Relaxed structures from a DFT study of these cases:
- N on Si's site with added H near the interface of HfO2/SiO2 on Si0.75Ge0.25(001) strained to Si
- N on Si's site near the interface of HfO2/SiO2 on Si0.75Ge0.25(001) strained to Si

They can include metastable forms and reference structures, such as a clean host or a free molecule. Learned potentials proposed many of the starting structures, and made any amorphous part.

A periodic cell (Ge22H5Hf33NO130Si99, charge +1, net moment 1 μB), relaxed in r2SCAN:
290
Lattice="10.8885 0 0 0 10.8885 0 1.0626 -0.3853 38.1647" pbc="T T T"
O 2.83 2.81 0.107
Si 4.043 3.902 0.218
O 8.298 8.179 0.151
Si 9.471 9.306 0.193
Si 1.587 1.785 0.329
Si 1.993 7.094 0.289
Si 4.06 9.43 0.28
Si 7.198 7.014 0.398
Si 7.498 1.843 0.487
Si 9.138 3.613 0.485
Ge 2.821 0.098 1.547
Si 0.239 8.178 1.498
Si 8.516 0.094 1.633
Si 5.671 2.823 1.609
Si 3.07 5.55 1.639
Ge 5.578 8.216 1.627
Ge 8.296 5.428 1.735
Ge 0.058 2.791 1.766
Si 4.286 1.423 2.934
Ge 1.548 4.256 2.987
Si 9.797 6.833 2.956
Si 1.51 9.565 2.973
Ge 7.007 9.662 2.956
Si 6.902 4.145 3.141
Si 4.325 6.852 3.116
Si 9.759 1.336 3.18
Ge 8.393 8.213 4.333
Si 5.603 0.089 4.367
Ge 2.92 2.784 4.351
Si 8.328 2.755 4.422
Si 0.192 5.552 4.425
Si 2.904 8.249 4.375
Si 0.251 -0.001 4.48
Si 5.643 5.532 4.531
Si 1.554 6.895 5.748
Si 1.587 1.413 5.811
Si 6.971 1.401 5.755
Si 4.248 4.144 5.782
Si 9.711 4.145 5.76
Si 7.024 6.925 5.833
Si 4.272 9.614 5.771
Si 9.73 9.554 5.775
Ge 8.332 0.02 7.146
Ge 5.586 2.731 7.138
Si 11.074 2.788 7.138
Ge 2.895 5.524 7.149
Si 8.409 5.552 7.141
Si 2.964 0.093 7.193
Ge 11.061 8.187 7.169
Si 5.65 8.308 7.196
Si 9.756 1.351 8.509
Si 1.512 4.153 8.522
Ge 6.932 4.219 8.473
Si 4.291 6.901 8.505
Ge 1.551 9.608 8.549
Si 4.29 1.42 8.636
Si 9.705 6.855 8.602
Si 6.996 9.639 8.665
Ge 8.531 2.966 9.739
Si 2.898 2.839 9.879
Si 11.106 5.514 9.932
Si 5.593 5.556 9.906
Si 11.041 0.026 9.96
Ge 2.952 8.217 9.953
Si 8.338 8.204 9.978
Si 5.671 0.148 10.098
H 7.613 2.311 11.133
Si 1.597 1.403 11.162
Si 4.191 4.26 11.223
Si 9.768 4.172 11.312
Si 1.56 6.847 11.317
Si 6.97 6.81 11.303
Si 4.369 9.556 11.317
Si 9.673 9.557 11.375
Si 6.746 1.29 11.999
Ge 11.06 2.633 12.55
Ge 3.06 0.168 12.563
Ge 8.195 5.305 12.69
Si 2.934 5.553 12.713
Si 11.074 8.172 12.683
Ge 5.67 8.158 12.771
Si 8.369 -0.124 12.975
N 5.965 2.247 13.285
Ge 1.565 4.043 13.898
Si 1.702 9.565 13.861
Si 9.698 6.739 14.014
Si 9.847 1.282 14.121
Si 4.564 1.402 14.081
Si 6.824 3.686 14.095
Si 4.232 6.867 14.205
Ge 7.013 9.381 14.456
Si 2.803 2.536 15.186
Si 10.874 5.15 15.227
Si 0.681 0.168 15.29
Si 8.686 2.863 15.346
Si 5.761 5.522 15.386
Si 3.277 8.741 15.387
Si 5.069 10.396 15.461
O 1.858 1.265 15.596
Si 8.204 7.599 15.611
O 7.138 6.357 15.695
O 9.726 4.076 15.761
H 0.716 5.79 16.337
O 3.096 3.3 16.577
O 8.205 2.087 16.697
O 11.271 10.314 16.719
O 2.464 8.616 16.832
H 5.31 -0.099 16.878
O 5.092 5.323 16.857
O 8.793 7.863 17.115
Si 1.269 9.34 17.696
O 6.52 3.521 17.995
Si 2.616 3.307 18.129
Si 7.881 2.658 18.184
O 1.095 3.908 18.233
O 10.07 5.831 18.191
Si 5.333 4.584 18.279
O 11.146 8.23 18.29
Si 9.755 7.408 18.362
O 2.681 1.803 18.687
O 9.261 3.392 18.657
O 3.861 4.117 18.813
Si 10.536 4.412 18.843
O 1.945 10.181 18.895
O 7.416 1.479 19.156
O 5.961 5.522 19.435
Si 2.074 0.704 19.7
O 8.998 7.684 19.789
O 0.583 1.252 20.06
O 6.671 10.032 20.149
Si 7.537 0.503 20.43
O 10.763 4.655 20.406
O 9.141 0.231 20.569
O 2.952 0.547 21.036
Si 6.398 5.155 20.961
Si 10.393 1 21.217
O 7.843 4.492 21.216
Si 9.202 7.953 21.386
Hf 6 8.771 21.494
O 5.293 4.127 21.593
O 6.396 6.63 21.653
O 10.38 8.914 21.72
O 7.101 1.159 21.829
O 3.259 5.723 21.821
Hf 9.717 4.423 22.008
O 4.145 8.197 22.02
O 10.025 2.378 22.063
O 9.326 6.542 22.234
O 7.87 8.54 22.217
O 2.864 3.106 22.326
O 1.551 7.658 22.308
Si 3.898 4.333 22.354
O 11.035 0.24 22.497
Si 3.017 7.152 22.525
O 5.384 10.254 22.747
Hf 3.159 1.004 22.958
O 11.295 4.782 23.308
Hf 0.694 9.197 23.279
O 2.582 9.922 23.445
Hf 7.587 6.612 23.495
Hf 6.582 0.816 23.715
O 4.911 1.933 23.75
O 1.591 1.782 23.888
O 3.844 4.571 24.011
O 6.473 4.985 23.977
Hf 10.436 1.505 24.124
O 8.862 4.833 24.107
O 8.411 1.955 24.176
O 3.351 7.181 24.201
O 5.881 7.594 24.18
Hf 1.849 3.796 24.335
Hf 4.432 9.168 24.294
O 11.463 7.796 24.817
Hf 10.432 6.001 24.898
O 8.733 7.424 24.946
O 10.636 10.568 24.896
Hf 5.04 5.899 25.141
O 6.215 10.117 25.064
O 3.712 0.311 25.212
Hf 7.502 3.579 25.175
O 11.001 3.043 25.417
O 1.382 5.45 25.628
O 6.582 1.644 25.716
Hf 4.542 2.176 25.886
O 2.716 2.982 26.06
O 5.587 3.987 26.087
Hf 2.154 7.289 26.172
O 3.712 8.745 26.192
O 6.697 6.251 26.478
O 3.76 5.999 26.667
O 8.598 9.745 26.683
O 9.789 5.968 26.77
Hf 6.815 -0.272 26.929
Hf 8.297 7.563 26.943
O 1.45 0.751 27.011
O 1.277 9.094 27.026
Hf 10.517 10.394 26.952
O 7.994 3.735 27.066
Hf 3.014 10.449 27.062
O 9.919 1.428 27.194
Hf 0.935 2.69 27.319
O 4.685 0.864 27.513
O 6.494 8.787 27.722
Hf 6.506 4.895 28.05
O 1.938 6.875 28.23
O 9.973 7.922 28.177
O 7.262 1.109 28.358
O 10.386 3.89 28.364
Hf 8.872 2.472 28.538
O 2.239 3.764 28.481
O 4.901 3.644 28.609
Hf 3.376 5.446 28.652
O 8.02 6.152 28.706
Hf 9.953 5.833 28.91
O 5.221 6.364 29.01
O 2.766 9.695 29.023
O 10.614 10.31 29.036
Hf 0.832 8.491 29.136
Hf 5.592 1.859 29.364
O 0.918 1.844 29.511
O 7.294 3.45 29.562
Hf 5.762 8.304 29.552
O 5.4 10.459 29.817
O 3.724 1.486 30.061
O 11.061 6.921 30.277
O 9.27 1.861 30.436
Hf 2.349 2.947 30.363
O 2.897 5.094 30.541
O 7.38 8.192 30.531
Hf 10.892 0.47 30.746
Hf 3.596 10.339 30.676
O 9.531 4.649 30.896
O 0.922 9.345 31.046
O 4.395 8.448 31.05
O 5.846 2.486 31.399
Hf 7.922 3.226 31.55
O 1.941 0.843 31.766
O 1.048 3.672 31.815
Si 10.57 4.49 32.113
Si 7.705 8.392 32.1
O 3.495 3.365 32.233
O 7.067 4.912 32.232
Hf 11.157 7.852 32.294
O 9.875 0.077 32.443
O 2.385 7.197 32.422
O 9.165 7.83 32.372
O 7.454 9.938 32.481
Hf 2.506 5.17 32.615
Si 4.827 2.587 32.672
O 7.802 1.696 32.798
O 11.226 5.799 32.783
O 6.49 7.576 32.913
O 3.21 9.825 32.862
Si 8.402 0.234 33.085
O 4.257 1.109 33.061
O 4.715 5.928 33.101
Hf 4.049 7.938 33.114
Si 2.745 0.463 33.151
O 9.747 3.577 33.217
Si 6.365 5.924 33.242
O 5.434 3.315 34.004
O 11.198 8.711 34.089
O 1.921 0.774 34.472
O 2.424 5.181 34.586
O 8.255 0.058 34.714
O 7.177 5.829 34.66
Si 9.967 3.431 34.873
O 3.409 7.598 34.979
O 11.494 2.881 35.221
O 8.779 2.506 35.428
O 9.63 4.909 35.424
O 9.253 7.468 35.406
O 3.478 2.543 35.497
Si 5.104 2.799 35.527
Si 10.754 8.134 35.516
Si 1.945 1.962 35.581
Si 8.481 6.057 35.608
Si 2.429 6.439 35.596
Si 7.793 1.239 35.712
O 6.181 1.567 35.679
O 11.814 6.975 35.902
O 5.435 3.801 36.78
O 10.806 9.218 36.766
O 1.847 1.282 37.055
O 2.844 5.874 37.076
O 7.868 5.992 37.118
O 8.109 0.783 37.227
H 5.779 9.624 37.244
H 10.712 3.675 37.343
O 4.003 7.952 37.976

A periodic cell (Ge22H5Hf33NO130Si99, charge +1, net moment 1 μB), relaxed in r2SCAN:
290
Lattice="10.8885 0 0 0 10.8885 0 1.0626 -0.3853 38.1647" pbc="T T T"
O 2.814 2.816 0.102
O 8.283 8.185 0.145
Si 4.028 3.905 0.221
Si 9.458 9.31 0.196
Si 1.572 1.79 0.329
Si 1.976 7.096 0.295
Si 4.044 9.435 0.283
Si 7.185 7.02 0.397
Si 7.479 1.843 0.494
Si 9.119 3.615 0.491
Ge 2.805 0.105 1.548
Si 0.22 8.18 1.504
Si 8.498 0.093 1.64
Si 5.649 2.824 1.616
Si 3.052 5.55 1.644
Ge 5.565 8.22 1.626
Ge 8.281 5.436 1.738
Ge 10.931 2.794 1.766
Si 4.26 1.429 2.947
Ge 1.53 4.256 2.995
Si 9.779 6.84 2.968
Si 1.492 9.572 2.972
Ge 6.991 9.658 2.967
Si 6.887 4.148 3.139
Si 4.311 6.856 3.113
Si 9.741 1.341 3.181
Si 5.589 0.097 4.37
Ge 2.887 2.782 4.374
Si 8.312 2.763 4.423
Si 0.171 5.55 4.433
Ge 8.371 8.208 4.358
Si 2.889 8.256 4.367
Si 0.233 0.004 4.48
Si 5.626 5.533 4.527
Si 1.54 6.903 5.738
Si 1.537 1.418 5.839
Si 6.952 1.416 5.758
Si 4.24 4.146 5.78
Si 9.691 4.145 5.774
Si 4.255 9.619 5.764
Si 9.71 9.573 5.781
Si 7.008 6.899 5.853
Ge 2.887 5.533 7.133
Si 2.945 0.098 7.185
Ge 8.333 0.064 7.154
Ge 5.584 2.754 7.153
Si 11.006 2.775 7.187
Si 8.372 5.508 7.18
Ge 11.045 8.194 7.158
Si 5.635 8.308 7.183
Si 1.506 4.154 8.49
Si 4.277 6.906 8.495
Ge 1.527 9.621 8.536
Si 4.28 1.418 8.62
Si 9.638 1.425 8.617
Ge 6.967 4.145 8.562
Si 9.69 6.851 8.577
Si 6.976 9.666 8.62
Si 11.015 0.054 9.929
Si 2.894 2.849 9.858
Si 5.588 5.546 9.878
Si 11.086 5.495 9.894
Ge 2.926 8.218 9.935
Si 8.351 8.261 9.919
Si 5.67 0.152 10.077
Ge 8.181 2.7 10.11
Si 1.576 1.421 11.134
Si 9.749 4.081 11.204
Si 4.184 4.269 11.211
Si 6.931 6.906 11.221
Si 1.537 6.833 11.289
Si 4.355 9.562 11.281
Si 9.678 9.584 11.356
Si 6.858 1.41 11.812
Ge 8.535 5.671 12.436
Ge 3.051 0.185 12.507
Ge 11.067 2.659 12.544
Si 11.125 8.234 12.645
Si 2.922 5.561 12.69
Ge 5.655 8.188 12.762
Si 8.349 -0.081 12.91
N 5.963 2.219 13.222
H 7.346 4.562 13.182
Si 1.736 9.601 13.838
Ge 1.58 4.047 13.889
Si 4.559 1.373 14.003
Si 9.856 1.276 14.08
Si 9.818 6.863 14.072
Si 6.687 3.521 14.217
Si 4.217 6.875 14.176
Ge 7.02 9.41 14.422
Si 2.83 2.535 15.162
Si 10.89 5.146 15.216
Si 0.69 0.185 15.265
Si 8.702 2.832 15.329
Si 5.728 5.532 15.379
Si 3.281 8.749 15.375
Si 5.069 10.403 15.428
O 1.866 1.282 15.581
O 7.163 6.312 15.551
Si 8.184 7.607 15.584
O 9.679 4.109 15.688
H 0.712 5.744 16.36
O 3.135 3.292 16.558
O 8.244 2.073 16.696
O 11.266 10.335 16.692
H 5.302 -0.054 16.836
O 2.449 8.627 16.811
O 5.12 5.393 16.878
O 8.733 7.818 17.113
Si 1.253 9.354 17.672
O 6.549 3.543 17.934
Si 2.641 3.303 18.108
Si 7.901 2.669 18.171
O 1.12 3.914 18.218
O 10.087 5.834 18.188
O 11.11 8.251 18.244
Si 5.359 4.594 18.27
Si 9.736 7.404 18.348
O 9.284 3.4 18.639
O 2.69 1.8 18.67
O 3.891 4.108 18.792
Si 10.561 4.416 18.837
O 1.927 10.186 18.879
O 7.41 1.515 19.16
O 5.991 5.508 19.437
Si 2.075 0.706 19.688
O 8.994 7.684 19.78
O 0.59 1.267 20.054
O 6.677 10.05 20.143
Si 7.54 0.523 20.425
O 10.784 4.653 20.401
O 9.145 0.252 20.552
O 2.954 0.547 21.023
Si 6.414 5.154 20.97
Si 10.399 1.012 21.211
O 7.858 4.491 21.22
Si 9.209 7.959 21.376
Hf 6.009 8.782 21.488
O 5.305 4.13 21.595
O 6.409 6.635 21.649
O 10.392 8.918 21.7
O 7.109 1.171 21.827
O 3.271 5.727 21.815
Hf 9.734 4.433 22.006
O 4.156 8.201 22.006
O 10.035 2.388 22.061
O 9.335 6.549 22.226
O 7.88 8.549 22.21
O 2.874 3.11 22.318
O 1.562 7.663 22.298
Si 3.907 4.337 22.352
O 11.034 0.244 22.489
Si 3.029 7.158 22.517
O 5.392 10.26 22.741
Hf 3.165 1.009 22.948
O 11.308 4.792 23.305
Hf 0.701 9.2 23.268
O 2.589 9.927 23.435
Hf 7.597 6.621 23.493
Hf 6.59 0.823 23.714
O 4.917 1.936 23.745
O 1.597 1.786 23.878
O 3.85 4.576 24.007
O 6.483 4.994 23.972
Hf 10.443 1.508 24.121
O 8.873 4.84 24.103
O 8.418 1.96 24.173
O 3.361 7.188 24.193
O 5.889 7.603 24.175
Hf 1.856 3.8 24.334
Hf 4.439 9.176 24.292
O 11.473 7.8 24.808
Hf 10.44 6.007 24.899
O 8.742 7.431 24.944
O 10.644 10.571 24.89
Hf 5.048 5.907 25.137
O 6.221 10.124 25.061
O 3.717 0.315 25.206
Hf 7.51 3.586 25.172
O 11.009 3.047 25.412
O 1.39 5.454 25.627
O 6.589 1.651 25.712
Hf 4.548 2.181 25.881
O 2.722 2.986 26.057
O 5.593 3.993 26.079
Hf 2.162 7.294 26.169
O 3.718 8.751 26.187
O 6.703 6.257 26.474
O 3.768 6.006 26.662
O 8.603 9.751 26.68
O 9.796 5.975 26.769
Hf 6.82 -0.266 26.928
Hf 8.303 7.57 26.943
Hf 10.522 10.4 26.948
O 1.456 0.756 27.006
O 1.282 9.099 27.022
O 8 3.742 27.062
Hf 3.018 10.455 27.06
O 9.924 1.434 27.189
Hf 0.939 2.696 27.318
O 4.69 0.869 27.507
O 6.499 8.793 27.72
Hf 6.511 4.902 28.047
O 1.945 6.882 28.226
O 9.976 7.929 28.175
O 7.265 1.115 28.355
O 10.391 3.896 28.361
Hf 8.877 2.478 28.536
O 2.244 3.769 28.478
O 4.907 3.65 28.602
Hf 3.381 5.451 28.65
O 8.025 6.159 28.702
Hf 9.957 5.838 28.911
O 5.226 6.37 29.006
O 2.769 9.704 29.02
O 10.62 10.317 29.032
Hf 0.836 8.496 29.134
Hf 5.596 1.866 29.363
O 0.92 1.85 29.505
O 7.298 3.456 29.559
Hf 5.764 8.311 29.55
O 5.404 10.468 29.814
O 3.727 1.494 30.056
O 11.067 6.926 30.274
O 9.274 1.867 30.433
Hf 2.35 2.954 30.362
O 2.899 5.1 30.537
O 7.381 8.199 30.529
Hf 10.894 0.475 30.744
Hf 3.6 10.348 30.674
O 9.533 4.657 30.892
O 4.397 8.457 31.048
O 0.921 9.351 31.043
O 5.847 2.495 31.396
Hf 7.924 3.234 31.55
O 1.942 0.85 31.76
O 1.048 3.679 31.813
Si 10.57 4.497 32.111
Si 7.706 8.397 32.099
O 3.495 3.372 32.23
O 7.066 4.919 32.228
Hf 11.158 7.86 32.296
O 9.876 0.084 32.44
O 2.386 7.205 32.42
O 9.166 7.833 32.367
O 7.457 9.943 32.48
Hf 2.508 5.177 32.615
Si 4.827 2.594 32.67
O 7.802 1.701 32.792
O 11.227 5.806 32.781
O 6.49 7.582 32.909
O 3.208 9.832 32.858
Si 8.403 0.24 33.084
Si 2.744 0.471 33.148
O 4.257 1.114 33.054
O 4.713 5.935 33.097
Hf 4.048 7.946 33.115
O 9.743 3.585 33.213
Si 6.363 5.93 33.24
O 5.431 3.322 34.003
O 11.192 8.72 34.089
O 1.917 0.782 34.465
O 2.423 5.19 34.583
O 8.253 0.066 34.712
O 7.173 5.834 34.657
Si 9.963 3.438 34.871
O 3.407 7.604 34.978
O 11.49 2.889 35.215
O 8.773 2.513 35.423
O 9.626 4.917 35.42
O 9.247 7.474 35.403
O 3.473 2.548 35.491
Si 5.098 2.804 35.527
Si 10.747 8.141 35.517
Si 1.94 1.968 35.579
Si 8.477 6.063 35.608
Si 2.425 6.446 35.597
Si 7.789 1.246 35.712
O 6.177 1.573 35.675
O 11.809 6.982 35.895
O 5.427 3.804 36.782
O 10.799 9.223 36.768
O 1.837 1.287 37.05
O 2.834 5.88 37.076
O 7.861 5.996 37.115
O 8.102 0.791 37.227
H 5.758 9.626 37.244
H 10.685 3.671 37.343
O 3.984 7.957 37.984

A periodic cell (Ge22H5Hf33NO130Si99, charge +2), relaxed in r2SCAN:
290
Lattice="10.8885 0 0 0 10.8885 0 1.0626 -0.3853 38.1647" pbc="T T T"
O 2.833 2.814 0.132
Si 4.046 3.904 0.205
O 8.306 8.182 0.177
Si 9.477 9.309 0.178
Si 1.587 1.789 0.318
Si 2.001 7.093 0.27
Si 4.072 9.434 0.266
Si 7.205 7.014 0.385
Si 7.504 1.846 0.468
Si 9.149 3.616 0.469
Ge 2.829 0.098 1.547
Si 0.25 8.18 1.493
Si 8.521 0.099 1.631
Si 5.68 2.825 1.607
Si 3.074 5.553 1.638
Ge 5.587 8.222 1.632
Ge 8.303 5.422 1.736
Ge 0.058 2.795 1.771
Si 4.294 1.425 2.924
Si 9.803 6.837 2.939
Ge 7.016 9.667 2.949
Ge 1.555 4.256 2.977
Si 1.514 9.566 2.968
Si 6.908 4.144 3.14
Si 4.33 6.854 3.112
Si 9.761 1.337 3.18
Ge 8.404 8.214 4.337
Si 5.61 0.092 4.375
Ge 2.926 2.784 4.356
Si 8.333 2.756 4.431
Si 0.191 5.547 4.426
Si 2.91 8.252 4.378
Si 0.257 -0.003 4.48
Si 5.648 5.533 4.531
Si 1.553 6.897 5.737
Si 1.593 1.409 5.808
Si 6.979 1.401 5.759
Si 4.256 4.143 5.778
Si 9.716 4.145 5.764
Si 7.031 6.925 5.828
Si 4.276 9.616 5.772
Si 9.736 9.557 5.776
Si 0.198 2.785 7.145
Si 8.412 5.55 7.148
Ge 8.337 0.019 7.158
Si 2.971 0.093 7.2
Ge 5.589 2.734 7.151
Ge 2.896 5.521 7.154
Ge 11.068 8.185 7.181
Si 5.659 8.305 7.199
Si 9.759 1.357 8.512
Si 1.517 4.157 8.525
Ge 6.929 4.226 8.478
Si 4.284 6.907 8.496
Si 4.29 1.423 8.643
Si 9.706 6.855 8.605
Ge 1.553 9.613 8.55
Si 6.995 9.639 8.67
Ge 8.533 2.974 9.75
Si 2.91 2.848 9.904
Si 11.11 5.51 9.941
Si 5.581 5.554 9.927
Si 11.044 0.028 9.97
Ge 2.958 8.217 9.964
Si 8.341 8.204 9.983
Si 5.668 0.145 10.103
H 7.61 2.307 11.126
Si 1.599 1.406 11.169
Si 4.184 4.277 11.232
Si 9.771 4.175 11.321
Si 1.574 6.837 11.315
Si 6.969 6.815 11.306
Si 4.37 9.556 11.325
Si 9.683 9.549 11.378
Si 6.75 1.281 12.003
Ge 3.06 0.167 12.575
Ge 11.06 2.631 12.566
Ge 8.193 5.305 12.697
Si 2.942 5.546 12.735
Si 11.085 8.162 12.694
Ge 5.672 8.159 12.786
Si 8.377 10.756 12.979
N 5.976 2.232 13.292
Ge 1.555 4.051 13.908
Si 1.697 9.569 13.866
Si 9.693 6.741 14.019
Si 9.836 1.285 14.126
Si 4.563 1.405 14.086
Si 6.813 3.69 14.09
Si 4.224 6.879 14.214
Ge 7.01 9.389 14.464
Si 2.799 2.544 15.196
Si 10.868 5.158 15.244
Si 0.672 0.172 15.303
Si 8.673 2.871 15.356
Si 5.75 5.526 15.399
Si 3.269 8.751 15.402
Si 5.064 10.407 15.474
O 1.853 1.269 15.583
Si 8.199 7.601 15.622
O 7.131 6.361 15.679
O 9.722 4.076 15.757
H 0.716 5.798 16.348
O 3.091 3.304 16.581
O 8.191 2.087 16.694
O 11.268 10.313 16.722
O 2.455 8.616 16.837
H 5.315 -0.087 16.888
O 5.084 5.33 16.863
O 8.788 7.861 17.118
Si 1.262 9.339 17.71
O 6.512 3.525 17.979
Si 2.608 3.307 18.139
Si 7.869 2.658 18.19
O 1.086 3.908 18.226
O 10.063 5.827 18.181
Si 5.328 4.584 18.288
O 11.138 8.226 18.286
Si 9.748 7.401 18.373
O 9.254 3.39 18.646
O 2.674 1.798 18.679
O 3.855 4.117 18.815
Si 10.528 4.41 18.847
O 1.942 10.182 18.897
O 7.397 1.48 19.154
O 5.962 5.521 19.435
Si 2.072 0.706 19.707
O 8.989 7.677 19.79
O 0.581 1.254 20.058
O 6.668 10.027 20.144
Si 7.531 0.499 20.429
O 10.757 4.657 20.404
O 9.138 0.237 20.55
O 2.955 0.547 21.035
Si 6.399 5.155 20.965
Si 10.386 1.001 21.214
O 7.843 4.489 21.207
Si 9.198 7.953 21.389
Hf 5.997 8.772 21.498
O 5.293 4.127 21.59
O 6.399 6.632 21.652
O 10.383 8.913 21.705
O 7.102 1.154 21.828
O 3.258 5.72 21.817
Hf 9.713 4.422 22.014
O 4.142 8.195 22.011
O 10.02 2.379 22.057
O 9.323 6.542 22.233
O 7.87 8.544 22.219
O 2.865 3.104 22.323
O 1.549 7.656 22.302
Si 3.897 4.331 22.353
O 11.023 0.237 22.493
Si 3.015 7.15 22.521
O 5.377 10.257 22.745
Hf 3.16 1.003 22.962
O 11.294 4.782 23.304
Hf 0.691 9.194 23.273
O 2.578 9.92 23.441
Hf 7.585 6.616 23.498
Hf 6.581 0.815 23.716
O 4.911 1.935 23.75
O 1.586 1.78 23.882
O 3.842 4.57 24.008
O 6.472 4.986 23.973
Hf 10.433 1.503 24.122
O 8.861 4.832 24.103
O 8.408 1.955 24.172
O 3.349 7.181 24.197
O 5.878 7.597 24.176
Hf 1.847 3.796 24.331
Hf 4.428 9.168 24.293
O 11.462 7.794 24.811
Hf 10.432 5.999 24.896
O 8.734 7.424 24.945
O 10.636 10.566 24.892
Hf 5.038 5.9 25.137
O 6.211 10.116 25.062
O 3.708 0.312 25.206
Hf 7.5 3.579 25.173
O 10.999 3.043 25.413
O 1.381 5.448 25.625
O 6.581 1.643 25.716
Hf 4.541 2.178 25.884
O 2.713 2.981 26.056
O 5.585 3.988 26.085
Hf 2.151 7.288 26.167
O 3.71 8.745 26.189
O 6.696 6.25 26.474
O 3.759 5.999 26.665
O 8.596 9.743 26.68
O 9.787 5.966 26.768
Hf 8.295 7.563 26.941
Hf 10.515 10.394 26.946
Hf 6.814 10.614 26.926
O 1.447 0.751 27.01
O 1.274 9.093 27.022
O 7.992 3.733 27.065
Hf 3.011 10.45 27.057
O 9.917 1.428 27.189
Hf 0.931 2.691 27.312
O 4.681 0.864 27.511
O 6.495 8.782 27.719
Hf 6.503 4.894 28.046
O 1.931 6.871 28.226
O 9.971 7.919 28.174
O 7.259 1.105 28.357
O 10.384 3.887 28.364
Hf 8.869 2.47 28.532
O 2.236 3.762 28.479
O 4.898 3.641 28.606
Hf 3.372 5.445 28.645
O 8.018 6.149 28.704
Hf 9.951 5.831 28.903
O 5.217 6.361 29.008
O 2.763 9.69 29.016
O 10.612 10.309 29.033
Hf 0.83 8.489 29.128
Hf 5.589 1.856 29.356
O 0.915 1.842 29.513
Hf 5.764 8.3 29.547
O 7.289 3.446 29.56
O 5.395 10.45 29.81
O 3.724 1.481 30.065
O 11.056 6.922 30.279
O 9.264 1.857 30.436
Hf 2.348 2.943 30.357
O 2.894 5.095 30.539
O 7.381 8.191 30.53
Hf 10.889 0.468 30.74
Hf 3.592 10.334 30.667
O 9.528 4.643 30.898
O 4.394 8.443 31.05
O 0.926 9.344 31.041
O 5.849 2.477 31.399
Hf 7.92 3.221 31.542
O 1.94 0.841 31.768
O 1.049 3.671 31.815
Si 10.57 4.487 32.11
Si 7.704 8.394 32.098
O 3.496 3.365 32.231
O 7.07 4.908 32.235
Hf 11.155 7.849 32.278
O 9.877 0.074 32.443
O 2.384 7.196 32.422
O 9.163 7.834 32.381
O 7.45 9.94 32.481
Hf 2.505 5.169 32.603
Si 4.827 2.585 32.666
O 7.805 1.7 32.811
O 11.225 5.797 32.782
O 6.491 7.576 32.912
O 3.215 9.825 32.864
Si 8.403 0.233 33.079
Si 2.747 0.461 33.148
O 4.256 1.114 33.078
O 4.715 5.926 33.102
Hf 4.051 7.938 33.1
O 9.753 3.575 33.222
Si 6.364 5.924 33.236
O 5.434 3.316 34.001
O 11.209 8.704 34.085
O 1.924 0.772 34.474
O 2.419 5.176 34.583
O 8.259 0.054 34.714
O 7.178 5.83 34.66
Si 9.971 3.43 34.868
O 3.414 7.598 34.981
O 11.495 2.883 35.233
O 8.789 2.504 35.444
O 9.632 4.905 35.434
O 9.259 7.466 35.418
O 3.481 2.543 35.515
Si 5.106 2.797 35.515
Si 10.763 8.128 35.505
Si 1.947 1.964 35.572
Si 8.485 6.055 35.596
Si 2.433 6.438 35.581
Si 7.797 1.238 35.7
O 6.185 1.571 35.687
O 11.823 6.979 35.921
O 5.437 3.8 36.779
O 10.806 9.22 36.761
O 1.845 1.286 37.057
O 2.854 5.87 37.068
O 7.871 5.995 37.115
O 8.106 0.777 37.224
H 5.791 9.629 37.234
H 10.742 3.698 37.342
O 4.016 7.953 37.98
